Relaxed point defects in Hg2CdTe3 (Cc)

Each is one defect in a periodic cell, named by the atoms that it adds and removes. Nearby atoms may have rearranged, and its site needn't be the most stable one. Unless it was free, the lattice is the bulk crystal's, which may come from another functional.

One interstitial C atom (CCd8Hg16Te24, charge -1, atomic moments summing to 0.6 μB), loosely relaxed in r2SCAN+rVV10:
49
Lattice="6.6615 -6.9181 -7.5317 6.6615 6.9181 -7.5317 9.3134 -6.9181 7.5376" pbc="T T T"
Hg 11.828 -1.127 -11.437
Hg 16.013 -3.286 -11.282
Te 14.626 -1.02 -10.441
Te 10.81 -3.496 -10.347
Te 10.722 1.159 -10.272
Hg 18.367 -3.574 -7.568
Hg 11.493 -2.562 -7.584
Cd 14.859 -1.015 -7.608
Hg 6.737 3.534 -7.551
Hg 14.632 -6.077 -7.527
Hg 7.042 -5.553 -7.437
C 9.995 -1.135 -7.192
Hg 10.156 0.966 -7.223
Te 9.713 -5.469 -6.765
Te 17.311 -5.944 -6.582
Te 13.836 -3.502 -6.588
Te 13.232 1.001 -6.575
Te 9.394 3.51 -6.608
Te 8.442 -1.961 -6.089
Cd 9.319 -5.694 -3.992
Cd 5.367 1.113 -3.854
Cd 17.444 -5.731 -3.751
Hg 5.419 -3.576 -3.849
Hg 13.313 -3.442 -3.783
Cd 13.405 1.115 -3.786
Hg 13.4 -8.044 -3.653
Hg 17.447 -10.387 -3.626
Hg 9.162 -1.093 -3.497
Te 12.037 -10.41 -2.859
Te 11.972 -5.742 -2.886
Te 16.033 -3.441 -2.862
Te 4.097 -1.201 -2.913
Te 11.949 -1.146 -2.897
Te 16.072 -8.035 -2.783
Te 7.989 1.31 -2.79
Te 8.003 -3.571 -2.641
Hg 11.863 -5.567 -0.069
Cd 12.176 -1.174 -0.082
Cd 3.966 -1.038 -0.089
Cd 15.524 -8.047 -0.01
Hg 7.942 -3.649 0.21
Te 14.832 -1.001 0.837
Te 14.431 -10.515 0.867
Te 10.815 -8 0.909
Te 14.563 -5.609 0.873
Te 10.658 -3.312 1.014
Te 6.582 -1.293 1.014
Hg 10.698 -8.028 3.761
Te 9.378 -5.75 4.737

One interstitial C atom (CCd8Hg16Te24, charge +1, atomic moments summing to 0.6 μB), loosely relaxed in r2SCAN+rVV10:
49
Lattice="6.6615 -6.9181 -7.5317 6.6615 6.9181 -7.5317 9.3134 -6.9181 7.5376" pbc="T T T"
Hg 12.051 -1.121 -11.387
Te 10.768 -3.441 -10.442
Te 14.735 -1.099 -10.449
Te 10.746 1.149 -10.371
Hg 10.853 -3.02 -7.663
Cd 14.829 -1.116 -7.629
Hg 6.885 -5.724 -7.513
Hg 18.587 -3.542 -7.532
Hg 10.633 0.815 -7.535
Hg 6.846 3.471 -7.536
Hg 14.598 -5.72 -7.446
C 9.902 -1.165 -6.999
Te 9.556 -5.563 -6.731
Te 9.508 3.336 -6.686
Te 17.321 -5.839 -6.603
Te 13.436 -3.34 -6.58
Te 13.347 1.058 -6.615
Te 8.3 -1.362 -5.867
Cd 9.42 -5.751 -3.943
Hg 9.411 3.54 -3.884
Hg 13.33 -8.068 -3.812
Cd 17.423 -5.699 -3.789
Hg 13.36 -3.515 -3.753
Cd 5.404 1.118 -3.784
Cd 13.372 1.21 -3.816
Hg 5.34 -3.392 -3.717
Te 16.048 -8.041 -2.952
Hg 9.369 -1.15 -2.9
Te 12.04 -10.37 -2.833
Te 12.017 -5.772 -2.833
Te 16.034 -3.46 -2.838
Te 4 -1.108 -2.849
Te 12.121 -1.134 -2.821
Te 8.043 1.279 -2.776
Te 8.018 -3.578 -2.736
Cd 15.269 -8.041 -0.317
Hg 11.899 -5.647 -0.002
Cd 3.98 -1.125 -0.021
Cd 12.149 -1.134 0.004
Hg 7.962 -3.512 0.135
Te 14.613 -10.46 0.944
Te 10.771 -8.056 0.911
Te 14.609 -5.644 0.923
Te 6.656 -1.151 0.896
Te 14.813 -1.12 0.883
Te 10.669 -3.348 0.957
Hg 10.621 -8.056 3.732
Hg 10.727 -3.513 3.804
Te 9.348 -5.755 4.707

One interstitial C atom (CCd8Hg16Te24, charge +3, atomic moments summing to 0.5 μB), loosely relaxed in r2SCAN+rVV10:
49
Lattice="6.6615 -6.9181 -7.5317 6.6615 6.9181 -7.5317 9.3134 -6.9181 7.5376" pbc="T T T"
Hg 15.342 -3.636 -11.056
Hg 11.883 -1.061 -11.087
Te 10.713 -3.485 -10.38
Te 14.618 -1.094 -10.368
Te 10.634 1.273 -10.315
Hg 14.781 -5.313 -7.657
Hg 10.462 -3.411 -7.595
Cd 14.612 -1.296 -7.566
Cd 6.685 -1.137 -7.518
Hg 10.73 1.176 -7.488
Hg 18.647 -3.448 -6.911
Te 9.322 -5.767 -6.62
Te 17.301 -5.849 -6.592
Te 9.331 -1.081 -6.586
Te 13.389 1.046 -6.632
Te 13.16 -3.453 -6.523
Te 9.767 3.63 -6.321
Cd 9.383 -5.803 -3.818
Hg 5.441 -3.501 -3.827
Hg 9.582 -1.432 -3.831
Cd 5.346 1.15 -3.769
Cd 13.308 1.24 -3.848
Cd 17.313 -5.807 -3.747
Hg 13.478 -3.42 -3.691
Te 11.824 -10.202 -3.29
Hg 13.564 -7.862 -3.188
Te 3.97 -1.186 -3.098
Te 16.141 -3.414 -2.851
Te 16.219 -8.18 -2.782
Te 12.003 -5.653 -2.805
Te 8.044 -3.522 -2.811
Te 12.137 -1.094 -2.822
Te 7.966 0.765 -2.772
Cd 3.956 -0.936 -0.378
Hg 15.451 -3.38 -0.183
Hg 16.005 -12.763 -0.055
Hg 11.992 -5.659 0.026
Hg 7.924 -3.517 0.016
Cd 12.098 -1.155 -0.03
Te 10.622 -8.004 0.822
Te 14.723 -10.411 0.871
Te 14.677 -5.775 0.943
Te 10.624 -3.373 0.87
Te 14.675 -1.089 1.091
Te 6.297 -1.498 1.246
C 4.868 -2.712 2.23
Hg 10.77 -3.609 3.631
Hg 10.553 -7.912 3.654
Te 9.27 -5.698 4.685
